Relaxed point defects in Hf4Ni15Zr (P4/mmm)

Each is one defect in a periodic cell, named by the atoms that it adds and removes. Nearby atoms may have rearranged, and its site needn't be the most stable one. Unless it was free, the lattice is the bulk crystal's, which may come from another functional.

One interstitial C atom (CHf20Ni75Zr5), relaxed in r2SCAN with the lattice free:
101
Lattice="7.3782 -3.6891 0 11.0673 3.6891 0 22.1346 7.3781 18.6792" pbc="T T T"
Ni 9.234 -1.855 0.9
Ni 5.545 -0.01 1.876
Ni 12.926 0.013 1.886
Ni 16.61 -0.033 1.886
Ni 7.366 1.837 1.886
Ni 11.079 1.835 1.876
Ni 14.791 1.832 1.886
Ni 11.281 -1.85 2.011
Ni 9.229 0.192 2.011
Ni 18.255 1.83 2.011
Ni 12.928 3.477 2.011
Hf 14.768 -0.01 3.747
Ni 20.301 1.835 3.711
Hf 11.094 0.01 3.775
Ni 5.575 1.843 3.839
Ni 12.932 1.805 3.839
Ni 16.583 1.826 3.839
Ni 9.225 1.864 3.839
Hf 11.063 3.659 3.775
Hf 14.788 3.664 3.775
Hf 18.436 3.694 3.775
Ni 18.464 1.835 5.626
Ni 22.139 1.834 5.626
Ni 12.923 3.686 5.626
Ni 20.302 3.672 5.626
Ni 12.93 -0.019 5.652
Ni 16.606 -0.001 5.652
Ni 11.079 1.835 5.651
Ni 14.759 1.828 5.652
Ni 16.612 3.679 5.651
Ni 18.466 5.53 5.652
Ni 12.92 1.836 7.495
Ni 16.613 1.838 7.495
Ni 20.301 1.835 7.486
Hf 11.08 3.684 7.479
Hf 14.763 3.681 7.479
Hf 18.462 3.677 7.479
Hf 22.144 3.674 7.479
Hf 25.835 3.679 7.491
Ni 16.611 5.52 7.495
Ni 20.305 5.523 7.495
Ni 14.766 1.838 9.335
Ni 18.459 1.836 9.337
Ni 22.144 1.833 9.337
Ni 12.922 3.681 9.337
Ni 16.612 3.679 9.336
Ni 20.303 3.677 9.337
Ni 23.987 3.678 9.335
Ni 27.683 3.68 9.335
Ni 18.458 5.52 9.335
Ni 22.146 5.524 9.336
Ni 20.301 1.835 11.191
Hf 14.765 3.678 11.188
Hf 18.46 3.68 11.188
Hf 22.147 3.676 11.188
Hf 25.835 3.679 11.178
Ni 16.615 5.524 11.18
Ni 20.301 5.527 11.18
Ni 23.991 5.52 11.18
Ni 27.676 5.524 11.18
Hf 22.145 7.371 11.188
Ni 22.163 1.836 13.028
Ni 20.3 3.696 13.028
Ni 24.006 3.68 13.035
Ni 27.664 3.678 13.035
Ni 18.455 5.539 13.035
Ni 22.146 5.524 13.02
Ni 25.836 5.508 13.035
Ni 29.507 5.522 13.028
Ni 23.992 7.351 13.028
Ni 27.68 7.368 13.02
Ni 31.369 5.524 14.747
Hf 22.172 3.714 14.881
Ni 20.291 5.52 14.89
Ni 24.001 5.527 14.89
Ni 27.683 5.513 14.89
Hf 22.12 7.333 14.881
Hf 25.87 7.342 14.881
Hf 29.489 7.394 14.881
Ni 27.676 9.223 14.89
Hf 25.835 3.679 14.953
Ni 29.573 5.525 16.648
Ni 33.164 5.522 16.648
Ni 31.37 7.319 16.648
Ni 23.989 7.417 16.648
Ni 27.695 3.694 16.793
Ni 22.146 5.524 16.796
Ni 25.82 5.539 16.793
Ni 27.68 7.368 16.796
Ni 35.042 7.354 16.793
Ni 29.539 9.197 16.793
C 31.369 5.524 17.602
Zr 29.634 3.801 18.672
Ni 27.64 5.564 18.674
Zr 33.104 7.246 18.672
Zr 29.646 7.259 18.672
Zr 36.902 7.368 18.674
Zr 25.713 7.478 18.672
Ni 27.719 9.172 18.674
Ni 35.017 9.173 18.674
Ni 31.409 9.253 18.674
